Relaxed surfaces of Lu4C3 (I-43d)

Miller indices refer to the conventional cell with roughly a = 7.6 Å. A slab's termination, or an adsorbate's site, needn't be the most stable one. Unless it was free, the lattice is the bulk crystal's, which may come from another functional.

A (100) slab (18 C and 24 Lu atoms), relaxed in r2SCAN+rVV10:
42
Lattice="7.5585 0 0 0 7.5585 0 0 0 26.5778" pbc="T T F"
Lu 0.602 0.195 7.932
Lu 6.782 3.585 7.932
C 7.471 5.669 8.724
Lu 2.151 5.238 9.155
Lu 5.232 6.101 9.155
C 7.47 1.889 9.447
C 4.77 3.843 9.43
C 2.614 7.496 9.429
Lu 5.203 1.607 9.899
Lu 2.178 2.173 9.899
C 7.47 1.89 10.954
Lu 7.15 4.147 11.031
Lu 0.232 7.191 11.031
C 1.842 4.75 11.382
C 5.54 6.589 11.382
Lu 4.109 4.151 11.711
Lu 3.273 7.188 11.711
C 3.691 1.89 12.111
Lu 5.928 1.55 12.895
Lu 1.454 2.229 12.895
C 0.981 0 13.289
C 6.403 3.779 13.289
Lu 1.454 5.329 13.683
Lu 5.928 6.008 13.683
C 3.691 5.668 14.467
Lu 3.273 0.371 14.867
Lu 4.109 3.407 14.866
C 5.54 0.97 15.196
C 1.842 2.808 15.196
Lu 0.232 0.368 15.546
Lu 7.15 3.411 15.547
C 7.47 5.669 15.623
Lu 2.178 5.385 16.678
Lu 5.203 5.951 16.679
C 2.614 0.062 17.149
C 4.77 3.716 17.148
C 7.47 5.67 17.131
Lu 5.232 1.458 17.423
Lu 2.151 2.321 17.423
C 7.471 1.889 17.854
Lu 6.782 3.974 18.646
Lu 0.602 7.363 18.646

A (110) slab (24 C and 32 Lu atoms), relaxed in r2SCAN+rVV10 with the first 22 atoms held:
56
Lattice="6.5459 0 0 -2.182 12.343 0 0 0 25.9294" pbc="T T F"
Lu -0.206 4.92 11.124
Lu 1.976 11.091 11.124
Lu 2.8 1.543 11.629
Lu 6.073 1.543 11.629
Lu 1.709 7.714 11.629
Lu 4.982 7.714 11.629
Lu 3.067 4.92 12.133
Lu -1.297 11.091 12.133
C 4.909 3.471 12.297
C 0.545 9.643 12.297
C 4.909 0 12.965
C 0.545 6.172 12.965
C 1.636 1.157 13.633
C 3.818 7.329 13.633
Lu 0.885 3.377 13.796
Lu 3.067 9.549 13.796
Lu 4.158 2.503 14.301
Lu 5.249 5.589 14.301
Lu -0.206 8.675 14.301
Lu 0.885 11.76 14.301
Lu 6.34 0.291 14.805
Lu 1.976 6.463 14.805
C 2.684 2.721 8.046
Lu 3.164 0.41 8.402
Lu 5.406 6.401 8.471
C 1.819 10.554 8.703
C -0.3 4.423 8.772
Lu 1.884 5.297 8.933
Lu 2.844 8.595 8.952
Lu 3.965 11.643 9.03
Lu 0.783 2.435 9.056
Lu 4.281 3.343 9.406
Lu -0.137 9.65 9.438
C 0.656 7.408 9.568
C 4.92 1.051 9.756
C 3.807 6.201 10.169
C -0.565 12.303 10.204
C 3.905 9.669 10.827
C 1.617 3.46 11.079
C 2.77 4.278 14.808
C -1.683 10.349 15.056
C 1.668 9.223 15.667
C -0.539 3.104 15.783
C 3.63 0.192 16.344
C -0.477 6.585 16.253
Lu 1.795 1.746 16.548
Lu 4.173 7.927 16.472
Lu 4.071 4.7 16.852
Lu 2.907 10.881 16.894
Lu 0.984 4.654 17.018
Lu -0.422 10.979 17.008
C 2.597 6.453 17.111
C 0.192 0.173 17.232
Lu 0.985 7.89 17.434
Lu 4.955 1.723 17.55
C 2.981 3.082 17.815

A (110) slab (24 C and 32 Lu atoms), relaxed in r2SCAN+rVV10 with the first 22 atoms held:
56
Lattice="7.5585 0 0 0 10.6894 0 0 0 25.9294" pbc="T T F"
Lu 3.422 2.672 11.124
Lu 7.202 8.017 11.124
Lu 6.026 0.505 11.629
Lu 0.357 3.177 11.629
Lu 2.246 5.849 11.629
Lu 4.136 8.522 11.629
Lu 1.533 0 12.133
Lu 5.312 5.345 12.133
C 3.779 0.668 12.297
C 0 6.013 12.297
C 2.834 4.009 12.965
C 6.614 9.353 12.965
C 0 2.004 13.633
C 3.779 7.349 13.633
Lu 5.312 2.672 13.796
Lu 1.533 8.017 13.796
Lu 2.246 2.168 14.301
Lu 0.357 4.84 14.301
Lu 6.026 7.512 14.301
Lu 4.136 10.185 14.301
Lu 7.202 0 14.805
Lu 3.422 5.345 14.805
C 6.823 3.776 8.088
Lu 1.492 2.905 8.421
Lu 5.457 8.051 8.436
C 0.042 7.665 8.695
C 3.731 2.261 8.805
Lu 4.299 4.563 8.902
Lu 2.223 7.303 8.951
Lu 0.359 10 9.048
Lu 6.013 2.029 9.081
Lu 3.436 0.109 9.426
Lu 7.243 5.456 9.419
C 2.016 4.887 9.598
C 5.655 9.98 9.677
C 0.892 1.329 10.193
C 4.814 6.669 10.187
C 1.923 8.775 10.829
C 5.667 3.289 11.144
C 1.887 10.073 14.785
C 5.703 4.587 15.1
C 4.671 1.344 15.736
C 1.035 6.692 15.743
C 1.875 3.381 16.252
C 5.795 8.474 16.332
Lu 7.216 2.563 16.503
Lu 3.464 7.905 16.51
Lu 2.234 0.644 16.848
Lu 4.138 3.361 16.881
Lu 6.002 6.059 16.978
Lu 0.519 8.799 17.027
C 7.51 0.411 17.124
C 3.821 5.696 17.235
Lu 1.677 5.311 17.494
Lu 5.271 10.457 17.508
C 3.044 9.586 17.841

A (100) slab (30 C and 40 Lu atoms), relaxed in r2SCAN+rVV10 with the first 26 atoms held:
70
Lattice="7.5585 0 0 0 7.5585 0 0 0 34.1363" pbc="T T F"
Lu 1.533 5.312 13.646
Lu 6.026 6.026 13.646
C 3.779 5.669 14.234
Lu 3.422 0.357 14.822
Lu 4.136 3.422 14.822
C 5.669 0.945 15.179
C 1.89 2.834 15.179
Lu 0.357 0.357 15.535
Lu 7.202 3.422 15.535
C 0 5.669 16.123
Lu 2.246 5.312 16.711
Lu 5.312 6.026 16.711
C 2.834 0 17.068
C 4.724 3.779 17.068
Lu 5.312 1.533 17.425
Lu 2.246 2.246 17.425
C 0 1.89 18.013
Lu 7.202 4.136 18.601
Lu 0.357 7.202 18.601
C 1.89 4.724 18.958
C 5.669 6.614 18.958
Lu 4.136 4.136 19.315
Lu 3.422 7.202 19.315
C 3.779 1.89 19.903
Lu 6.026 1.533 20.491
Lu 1.533 2.246 20.491
Lu 0.689 0.203 7.925
Lu 6.864 3.574 7.925
C 7.558 5.667 8.699
Lu 2.24 5.237 9.14
Lu 5.318 6.1 9.14
C 4.848 3.841 9.429
C 2.706 7.496 9.43
C 7.558 1.889 9.454
Lu 5.291 1.61 9.916
Lu 2.267 2.168 9.914
C 0.001 1.89 10.961
Lu 7.235 4.15 11.01
Lu 0.323 7.187 11.01
C 1.916 4.762 11.361
C 5.642 6.578 11.361
Lu 4.172 4.164 11.721
Lu 3.385 7.173 11.721
C 3.779 1.889 12.141
Lu 6.038 1.573 12.913
Lu 1.52 2.206 12.913
C 6.585 3.819 13.314
C 0.973 7.518 13.314
C 0.973 0.04 20.822
C 6.585 3.739 20.822
Lu 1.52 5.352 21.223
Lu 6.038 5.986 21.223
C 3.779 5.669 21.995
Lu 3.385 0.385 22.415
Lu 4.172 3.395 22.416
C 5.642 0.981 22.775
C 1.916 2.797 22.775
Lu 0.323 0.371 23.126
Lu 7.235 3.408 23.126
C 0.001 5.669 23.175
Lu 2.267 5.39 24.222
Lu 5.291 5.949 24.221
C 2.706 0.063 24.706
C 4.848 3.717 24.707
C 7.558 5.669 24.682
Lu 5.318 1.458 24.997
Lu 2.24 2.321 24.997
C 7.558 1.891 25.437
Lu 6.864 3.984 26.211
Lu 0.689 7.356 26.211
